Computed properties of BaV2F12 (P1)

The starting structure is a guess, made by putting other elements into another crystal's structure, and relaxing or resizing it with learned potentials.

Our DFT code relaxed the cell in r2SCAN+D3(BJ), with our DFT code's soft PAW datasets, plane waves to 500 eV, Gaussian smearing of 0.02 eV. That geometry also served for the hybrid HSE06+D3(BJ) (VASP). A copy was also relaxed with rVV10 (our DFT code).

Computing times, on virtual CPUs of a shared AMD EPYC server
Method | k-points | One run
r2SCAN+D3(BJ) (our DFT code) | 6×6×3 | 3.4 min on 1 CPU
r2SCAN+D3(BJ) (GPAW) | 6×6×3 | not given
rVV10 (our DFT code) | 6×6×3 | 2 min on 1 CPU
r2SCAN+rVV10 (our DFT code) | 6×6×3 | 98 s on 1 CPU
HISS (our DFT code) | 4×3×2 | 1.9 min on 1 CPU
HSE06+D3(BJ) (VASP) | 4×3×2 | not given
One run is the wall time to compute the 15-atom cell from scratch, at fixed geometry with those k-points, plus any analysis of its bands, orbitals and charges, which differs between methods.

The crystal is triclinic, P1 (No. 1), with a = 4.851 Å, b = 5.267 Å, c = 9.701 Å, α = 79.0°, β = 77.3°, γ = 62.6°. Its sites are F (0.507, 0.480, 0.061), (0.557, 0.117, 0.819), (0.331, 0.589, 0.317), (0.062, 0.721, 0.608), (0.756, 0.102, 0.248), (0.132, 0.213, 0.688), (0.036, 0.525, 0.870), (0.981, 0.536, 0.179), (0.401, 0.051, 0.120), (0.219, 0.149, 0.381), (0.606, 0.306, 0.558), (0.481, 0.628, 0.753); V (0.320, 0.427, 0.700), (0.354, 0.318, 0.234); Ba (0.032, 0.984, 0.968).

Property | Method and value
Band gap (eV) | r2SCAN+D3(BJ) gives 3.50, HSE06+D3(BJ) gives 4.98, rVV10 gives 2.94
Formation energy (eV/atom) | r2SCAN+D3(BJ) gives −3.237, rVV10 gives −3.115
Volume per atom (Å³) | r2SCAN+D3(BJ) gives 14.24, rVV10 gives 14.47
Bulk modulus (GPa) | rVV10 gives 19

In r2SCAN+D3(BJ) the gap is direct; the valence edge is mainly F p; the conduction edge is mainly V d.

At 0 K, rVV10 finds no imaginary vibration at the zone centre.